Relaxed crystal structures

Ga(NH2)F2 (Cc), relaxed in r2SCAN:
{"group": "Cc", "cell": {"a": 8.339, "b": 5.425, "c": 5.462, "beta": 119.97}, "sites": [["Ga", "4a", 0, 0.3096, 0], ["N", "4a", 0.9371, 0.3828, 0.2899], ["F", "4a", 0.2597, 0.3597, 0.2765], ["F", "4a", 0.0813, 0.0972, 0.8223], ["H", "4a", 0.9864, 0.2444, 0.4355], ["H", "4a", 0.797, 0.3689, 0.1977]]}

Rb2GaO2F (Pna21), relaxed in r2SCAN:
{"group": "Pna2_1", "cell": {"a": 7.095, "b": 11.723, "c": 5.678}, "sites": [["Ga", "4a", 0.1358, -0.0042, 0.562], ["O", "4a", 0.0645, 0.9722, 0.871], ["O", "4a", 0.3429, 0.0813, 0.5324], ["F", "4a", 0.2142, 0.8413, 0.4913], ["Rb", "4a", 0.1835, 0.3018, 0.5183], ["Rb", "4a", 0.1187, 0.6066, 0.5338]]}

Ga(OH)2F (Cc), relaxed in r2SCAN:
{"group": "Cc", "cell": {"a": 8.783, "b": 5.177, "c": 5.302, "beta": 122.81}, "sites": [["Ga", "4a", 0, 0.2669, 0], ["O", "4a", 0.9499, 0.4169, 0.2807], ["O", "4a", 0.2561, 0.3696, 0.2573], ["F", "4a", 0.0544, 0.075, 0.7381], ["H", "4a", 0.9781, 0.2841, 0.4295], ["H", "4a", 0.2505, 0.4778, 0.4025]]}

Ga(OH)2Cl (Cc), relaxed in r2SCAN:
{"group": "Cc", "cell": {"a": 8.629, "b": 8.189, "c": 5.397, "beta": 131.59}, "sites": [["Ga", "4a", 0, 0.3372, 0], ["O", "4a", 0.9925, 0.4671, 0.3193], ["O", "4a", 0.2683, 0.2746, 0.3928], ["Cl", "4a", 0.0152, 0.1613, 0.6858], ["H", "4a", 0.9715, 0.3824, 0.4217], ["H", "4a", 0.3019, 0.3282, 0.5837]]}

Ga(OH)2Cl (P1), relaxed in r2SCAN:
{"group": "P1", "cell": {"a": 5.389, "b": 5.816, "c": 10.382, "alpha": 78.01, "beta": 89.9, "gamma": 63.77}, "sites": [["Ga", "1a", 0, 0, 0], ["Ga", "1a", 0.1154, 0.6447, 0.3301], ["Ga", "1a", 0.4628, 0.9698, 0.4946], ["Ga", "1a", 0.654, 0.6783, 0.8388], ["O", "1a", 0.1878, 0.8301, 0.1735], ["O", "1a", 0.3906, 0.8692, 0.9407], ["O", "1a", 0.3943, 0.7279, 0.4298], ["O", "1a", 0.4134, 0.294, 0.3841], ["O", "1a", 0.6515, 0.8761, 0.6668], ["O", "1a", 0.8529, 0.8341, 0.4322], ["O", "1a", 0.9136, 0.8187, 0.8935], ["O", "1a", 0.9532, 0.3375, 0.9059], ["H", "1a", 0.0822, 0.7292, 0.8518], ["H", "1a", 0.1275, 0.328, 0.8759], ["H", "1a", 0.386, 0.7819, 0.1784], ["H", "1a", 0.4786, 0.9497, 0.9866], ["H", "1a", 0.5538, 0.2584, 0.3221], ["H", "1a", 0.5672, 0.5665, 0.445], ["H", "1a", 0.7494, 0.9797, 0.6733], ["H", "1a", 0.9502, 0.8932, 0.4862], ["Cl", "1a", 0.0324, 0.1825, 0.5708], ["Cl", "1a", 0.4032, 0.5042, 0.75], ["Cl", "1a", 0.5811, 0.1816, 0.0834], ["Cl", "1a", 0.8549, 0.5086, 0.2251]]}

Ga4(OH)8Cl3F (P1), relaxed in r2SCAN:
{"group": "P1", "cell": {"a": 5.301, "b": 5.799, "c": 10.335, "alpha": 79.32, "beta": 92.58, "gamma": 63.21}, "sites": [["Ga", "1a", 0, 0, 0], ["Ga", "1a", 0.0582, 0.6425, 0.3185], ["Ga", "1a", 0.4216, 0.9556, 0.4858], ["Ga", "1a", 0.6407, 0.6814, 0.8361], ["O", "1a", 0.1845, 0.7932, 0.1728], ["O", "1a", 0.3927, 0.8598, 0.947], ["O", "1a", 0.3564, 0.6968, 0.4322], ["O", "1a", 0.3335, 0.2759, 0.3604], ["O", "1a", 0.6138, 0.8801, 0.6618], ["O", "1a", 0.8104, 0.8179, 0.4304], ["O", "1a", 0.8984, 0.8299, 0.8873], ["O", "1a", 0.9514, 0.3394, 0.9115], ["H", "1a", 0.0665, 0.7416, 0.8446], ["H", "1a", 0.133, 0.3295, 0.892], ["H", "1a", 0.3912, 0.7302, 0.1889], ["H", "1a", 0.498, 0.915, 1.0034], ["H", "1a", 0.464, 0.236, 0.2948], ["H", "1a", 0.5377, 0.5353, 0.4496], ["H", "1a", 0.7047, 0.9913, 0.6675], ["H", "1a", 0.9204, 0.8596, 0.4911], ["Cl", "1a", -0.0175, 0.1824, 0.5587], ["Cl", "1a", 0.3836, 0.5023, 0.7489], ["Cl", "1a", 0.5798, 0.1984, 0.0846], ["F", "1a", 0.7799, 0.6101, 0.2237]]}

Ga(OH)2Cl (C2/m), relaxed in r2SCAN:
{"group": "C2/m", "cell": {"a": 5.38, "b": 10.254, "c": 5.326, "beta": 103.23}, "sites": [["Ga", "4g", 0, 0.1834, 0], ["Cl", "4i", 0.215, 0, 0.265], ["O", "8j", 0.2502, 0.3016, 0.2021], ["H", "8j", 0.2146, 0.3663, 0.32]]}

Ga(OH)2Cl (P21/c), relaxed in r2SCAN:
{"group": "P2_1/a", "cell": {"a": 5.291, "b": 10.1, "c": 5.175, "beta": 98.18}, "sites": [["Ga", "4e", 0.0101, 0.1812, 0.004], ["Cl", "4e", 0.2109, -0.0037, 0.2547], ["O", "4e", 0.2296, 0.3093, 0.2061], ["O", "4e", 0.2206, 0.6967, 0.2177], ["H", "4e", 0.2667, 0.2939, 0.3924], ["H", "4e", 0.1432, 0.6129, 0.2525]]}

Ga(OH)2Cl (C2/c), relaxed in r2SCAN:
{"group": "C2/c", "cell": {"a": 7.985, "b": 8.73, "c": 5.57, "beta": 84.4}, "sites": [["Ga", "4e", 0, 0.0653, 0.25], ["Cl", "4e", 0, 0.3188, 0.25], ["O", "8f", 0.1463, 0.0258, 0.9531], ["H", "8f", 0.248, 0.0787, 0.8912]]}
